Relaxed surfaces of NiV2O6 (P-1)

Miller indices refer to the conventional cell with roughly a = 4.8 Å, b = 7.1 Å, c = 8.8 Å, alpha = 102.2°, beta = 90.2°, gamma = 94.1°. A slab's termination, or an adsorbate's site, needn't be the most stable one. Unless it was free, the lattice is the bulk crystal's, which may come from another functional.

A (010) slab with O2H added as an adsorbate (HNi12O74V24, net moment 25 μB), relaxed in r2SCAN+U with the first 30 atoms held:
111
Lattice="-9.5863 0 0 4.7638 -8.7925 0 0 0 28.8328" pbc="T T F"
O -6.074 -5.869 6.052
O -1.278 -5.87 6.052
O -3.875 -7.463 6.329
O 0.919 -7.467 6.331
O -3.884 -4.251 6.287
O 0.913 -4.254 6.286
V -4.638 -5.851 6.712
V 0.158 -5.854 6.712
O -7.599 -1.479 7.014
O -2.799 -1.481 7.023
V -3.277 -8.603 7.524
V 1.518 -8.605 7.527
V -3.289 -3.14 7.514
V 1.503 -3.138 7.511
O -6.92 -3.909 8.349
O -2.128 -3.918 8.348
O -2.082 -7.866 8.352
O 2.71 -7.863 8.355
O -4.778 -5.812 8.43
O 0.017 -5.814 8.429
O -4.562 -2.875 8.61
O 0.227 -2.875 8.605
O -9.287 -0.045 8.644
O -4.494 -0.047 8.647
Ni -5.448 -7.311 9.609
Ni -0.656 -7.311 9.608
Ni -5.437 -4.353 9.662
Ni -0.643 -4.354 9.662
Ni -5.247 -1.442 9.783
Ni -0.456 -1.441 9.778
O -6.358 -5.845 10.653
O -1.565 -5.845 10.655
O -3.894 -6.976 10.827
O 0.899 -6.976 10.827
O -6.223 -2.856 10.769
O -1.429 -2.856 10.766
O -1.217 -8.783 10.937
O 3.576 -8.782 10.934
O -8.508 -1.679 10.903
O -3.712 -1.679 10.904
O -3.746 -4.336 11.157
O 1.047 -4.336 11.155
V -2.954 -5.946 11.633
V 1.839 -5.945 11.631
V -7.654 -2.797 11.701
V -2.859 -2.798 11.7
V -1.383 -8.748 12.614
V 3.412 -8.746 12.612
O -2.261 -7.257 12.967
O 2.533 -7.255 12.967
O -6.632 -4.34 12.963
O -1.84 -4.335 12.967
O -7.008 -1.44 13.023
O -2.214 -1.436 13.019
O -4.263 -2.841 13.316
O 0.537 -2.846 13.319
O -4.665 -8.743 13.362
O 0.125 -8.739 13.368
O -4.245 -5.821 13.365
O 0.544 -5.823 13.363
V -5.123 -4.329 13.714
V -0.331 -4.329 13.72
V -8.413 -1.489 14.643
V -3.616 -1.485 14.637
V -3.556 -7.137 14.698
V 1.238 -7.131 14.694
O -2.762 -8.745 15.183
O 2.031 -8.739 15.181
O -5.294 -4.287 15.389
O -0.496 -4.285 15.394
O -2.763 -2.604 15.431
O -2.617 -6.109 15.509
O 2.171 -6.094 15.499
O -7.559 -2.6 15.451
O -5.043 -1.421 15.58
O -0.263 -1.427 15.57
O -4.953 -7.25 15.66
O -0.153 -7.235 15.67
Ni -6.011 -2.837 16.562
Ni -1.237 -2.828 16.57
Ni -1.077 -8.715 16.671
Ni 3.693 -8.738 16.676
Ni -5.849 -5.771 16.694
Ni -1.041 -5.768 16.712
O -1.94 -4.257 17.669
O -6.736 -4.24 17.703
O -6.7 -1.396 17.744
O -1.979 -1.412 17.759
O -1.729 -7.255 17.913
O 3.082 -7.254 17.883
O -4.378 -5.299 17.897
O 0.406 -5.221 17.962
O -9.168 -0.412 17.987
O -4.347 -0.301 18.002
V -3.226 -4.516 18.742
V 1.587 -4.482 18.805
V -7.988 -1.152 18.828
V -3.251 -1.126 18.873
O -3.715 -2.881 19.173
O 1.141 -2.815 19.332
V -1.907 -7.211 19.624
V 2.977 -7.21 19.602
O -2.649 -5.605 20.01
O 2.167 -5.62 20.008
O -2.496 -0.01 20.034
O -7.444 -0.012 20.061
O -5.168 -7.155 20.259
O -0.489 -7.198 20.331
O -4.849 -1.207 20.587
O -4.49 -0.835 21.802
H -5.309 -0.935 22.326
